Relaxed structures: β-Al0.5In0.5GaO3/β-In0.5Ga1.5O3 on β-Al0.5In0.5GaO3(001)

Each layer is strained to the substrate's lattice, and an alloy is one ordered cell. In a superlattice, the layers' middles were held while the interfaces relaxed.

Bulk beta-In0.5Ga1.5O3, strained in its (001) plane (In0.5Ga1.5O3), relaxed in r2SCAN:
{"group": "P2/m", "cell": {"a": 5.964, "b": 3.1, "c": 12.506, "beta": 102.76}, "sites": [["Ga", "2m", 0.2079, 0, 0.9115], ["Ga", "2n", 0.1977, 0.5, 0.4029], ["Ga", "2n", 0.3009, 0.5, 0.1494], ["In", "2m", 0.3266, 0, 0.6613], ["O", "2m", 0.1027, 0, 0.1552], ["O", "2m", 0.2527, 0, 0.4851], ["O", "2m", 0.4527, 0, 0.8393], ["O", "2n", 0.0983, 0.5, 0.6718], ["O", "2n", 0.2514, 0.5, 0.9927], ["O", "2n", 0.4117, 0.5, 0.316]]}

A superlattice of the two layers (5 Al, 25 Ga, 10 In and 60 O atoms), relaxed in r2SCAN:
100
Lattice="12.506 0 0 0 3.1 0 5.9225 0 28.8952" pbc="T T T"
O 1.755 0 0.628
O 8.261 1.55 0.56
Ga 4.771 1.55 1.133
Ga 11.167 0 1.221
O 5.729 0 1.469
O 12.141 1.55 1.453
Al 1.46 1.55 1.723
In 7.861 0 1.886
O 3.339 1.55 2.316
O 9.921 0 2.633
O 1.266 0 3.114
O 7.852 1.55 3.422
In 3.33 0 3.843
Al 9.732 1.55 4.027
O 5.455 0 4.268
O 11.56 1.55 4.28
Ga 12.532 0 4.539
Ga 6.413 1.55 4.596
O 9.447 0 5.127
O 2.921 1.55 5.168
O 6.952 1.55 6.315
O 12.933 0 6.355
Ga 9.848 0 6.944
Ga 3.46 1.55 6.887
O 4.419 0 7.215
O 10.819 1.55 7.198
Al 12.642 1.55 7.455
In 6.548 0 7.64
O 2.019 1.55 8.054
O 8.608 0 8.371
O 12.455 0 8.852
O 6.538 1.55 9.169
In 2.009 0 9.584
Al 8.421 1.55 9.768
O 4.138 0 10.008
O 10.244 1.55 10.025
Ga 11.218 0 10.282
Ga 5.096 1.55 10.336
O 8.134 0 10.866
O 14.102 1.55 10.908
O 11.619 0 12.1
O 5.63 1.55 12.054
Ga 14.633 1.55 12.632
Ga 8.542 0 12.678
O 9.509 1.55 12.95
O 3.082 0 12.959
Al 11.336 1.55 13.205
In 5.207 0 13.375
O 13.206 1.55 13.816
O 7.282 0 14.083
O 11.152 0 14.598
O 5.145 1.55 14.888
In 13.199 0 15.354
Ga 7.096 1.55 15.519
O 15.307 0 15.791
O 8.987 1.55 15.81
Ga 9.949 0 16.046
Ga 3.761 1.55 16.116
O 6.754 0 16.667
O 12.784 1.55 16.687
O 4.316 1.55 17.832
O 10.367 0 17.858
Ga 13.333 1.55 18.41
Ga 7.178 0 18.472
O 14.291 0 18.731
O 8.134 1.55 18.724
Ga 10.029 1.55 19.011
In 16.396 0 19.161
O 11.966 1.55 19.656
O 5.95 0 19.894
O 9.846 0 20.445
O 16.336 1.55 20.683
In 11.906 0 21.178
Ga 5.767 1.55 21.328
O 14.011 0 21.608
O 7.662 1.55 21.616
Ga 8.62 0 21.869
Ga 14.967 1.55 21.928
O 5.434 0 22.481
O 11.473 1.55 22.506
O 15.512 1.55 23.65
O 9.045 0 23.675
Ga 12.018 1.55 24.228
Ga 5.859 0 24.287
O 6.816 1.55 24.536
O 12.975 0 24.55
Ga 8.706 1.55 24.829
In 15.084 0 24.979
O 10.646 1.55 25.467
O 17.141 0 25.714
O 8.525 0 26.265
O 15.024 1.55 26.504
In 10.585 0 26.983
Ga 16.965 1.55 27.153
O 12.688 0 27.419
O 6.353 1.55 27.427
Ga 7.307 0 27.704
Ga 13.644 1.55 27.732
O 16.638 0 28.312
O 10.147 1.55 28.31
